Relaxed surfaces of Zr3Hf2N4 (C2/m)

Miller indices refer to the conventional cell with roughly a = 10.7 Å, b = 3.2 Å, c = 7.9 Å, beta = 119.5°. A slab's termination, or an adsorbate's site, needn't be the most stable one. Unless it was free, the lattice is the bulk crystal's, which may come from another functional.

A (31-2) slab (8 Hf, 16 N and 12 Zr atoms), relaxed in r2SCAN:
36
Lattice="7.2495 0 0 0.0036 7.2022 0 0 0 21.9293" pbc="T T F"
N 5.102 6.539 7.412
N 2.215 0.774 7.525
N 3.608 3.544 7.508
N 0.76 4.998 7.501
Hf 4.295 1.397 7.647
Zr 5.768 4.39 7.565
Zr 0.048 7.075 7.633
Hf 1.539 2.932 7.666
Zr 2.961 5.74 7.661
N 4.338 1.435 9.752
N 1.534 2.903 9.76
N 2.856 5.707 9.82
Zr 5.122 6.448 9.784
N 0.08 7.189 9.8
Zr 2.208 0.699 9.877
Zr 6.525 2.113 9.892
Hf 3.674 3.606 9.878
Hf 0.736 5.04 9.864
Zr 4.404 1.454 12.037
Zr 1.472 2.869 12.052
N 3.603 3.581 12.129
Zr 5.811 4.321 12.146
N 0.828 5.062 12.11
Hf 2.948 5.73 12.065
Hf 0.01 7.164 12.051
N 2.147 0.665 12.17
N 6.591 2.132 12.178
Hf 2.141 0.635 14.263
Hf 6.635 2.171 14.282
Zr 3.635 3.694 14.297
Zr 0.723 5.029 14.268
N 0.072 0.023 14.422
N 1.465 2.793 14.404
N 2.924 5.772 14.428
Zr 5.165 6.379 14.364
N 5.831 4.23 14.517

A (31-2) slab with H added as an adsorbate (1 H, 8 Hf, 16 N and 12 Zr atoms), relaxed in r2SCAN with the first 18 atoms held:
37
Lattice="0.0036 7.2022 0 -7.2495 0 0 0 0 21.9293" pbc="T T F"
N -2.148 6.539 6.162
N -5.034 0.774 6.275
N -3.641 3.544 6.258
Zr -1.481 4.39 6.315
N -6.489 4.998 6.251
Hf -2.955 1.397 6.397
Hf -5.71 2.932 6.416
Zr -4.289 5.74 6.411
Zr -7.201 7.075 6.383
N -2.911 1.435 8.502
N -5.716 2.903 8.51
Zr -2.128 6.448 8.534
Zr -5.041 0.699 8.627
Zr -0.724 2.113 8.642
Hf -3.576 3.606 8.628
Hf -6.514 5.04 8.614
N -4.394 5.707 8.57
N -7.169 7.189 8.55
Zr -2.843 1.447 10.784
Zr -5.775 2.868 10.802
Hf -4.297 5.73 10.815
Hf -7.243 7.16 10.797
N -5.103 0.667 10.923
N -0.658 2.134 10.931
N -3.642 3.582 10.881
Zr -1.435 4.323 10.895
N -6.418 5.064 10.863
Hf -5.108 0.631 13.012
H -2.886 1.426 12.956
Hf -0.599 2.172 13.03
Zr -3.608 3.694 13.047
Zr -6.526 5.032 13.021
Zr -2.088 6.386 13.11
N -7.165 0.016 13.177
N -5.781 2.794 13.155
N -4.337 5.762 13.181
N -1.405 4.224 13.265

A (31-2) slab with H added as an adsorbate (1 H, 8 Hf, 16 N and 12 Zr atoms), relaxed in r2SCAN with the first 18 atoms held:
37
Lattice="0.0036 7.2022 0 -7.2495 0 0 0 0 21.9293" pbc="T T F"
N -2.148 6.539 6.162
N -5.034 0.774 6.275
N -3.641 3.544 6.258
Zr -1.481 4.39 6.315
N -6.489 4.998 6.251
Hf -2.955 1.397 6.397
Hf -5.71 2.932 6.416
Zr -4.289 5.74 6.411
Zr -7.201 7.075 6.383
N -2.911 1.435 8.502
N -5.716 2.903 8.51
Zr -2.128 6.448 8.534
Zr -5.041 0.699 8.627
Zr -0.724 2.113 8.642
Hf -3.576 3.606 8.628
Hf -6.514 5.04 8.614
N -4.394 5.707 8.57
N -7.169 7.189 8.55
Zr -2.834 1.471 10.791
Zr -5.78 2.871 10.808
Hf -4.286 5.731 10.811
Hf -0.012 7.157 10.806
N -5.107 0.655 10.907
N -3.638 3.589 10.883
Zr -1.423 4.308 10.909
N -6.411 5.072 10.866
N -0.652 2.122 10.951
Hf -5.101 0.637 12.978
Zr -3.597 3.728 13.038
Zr -6.516 5.007 13.016
Hf -0.64 2.113 13.095
N -7.101 7.185 13.106
N -5.776 2.787 13.179
N -4.305 5.792 13.175
Zr -2.036 6.448 13.24
N -1.421 4.241 13.292
H -1.825 1.037 14.386
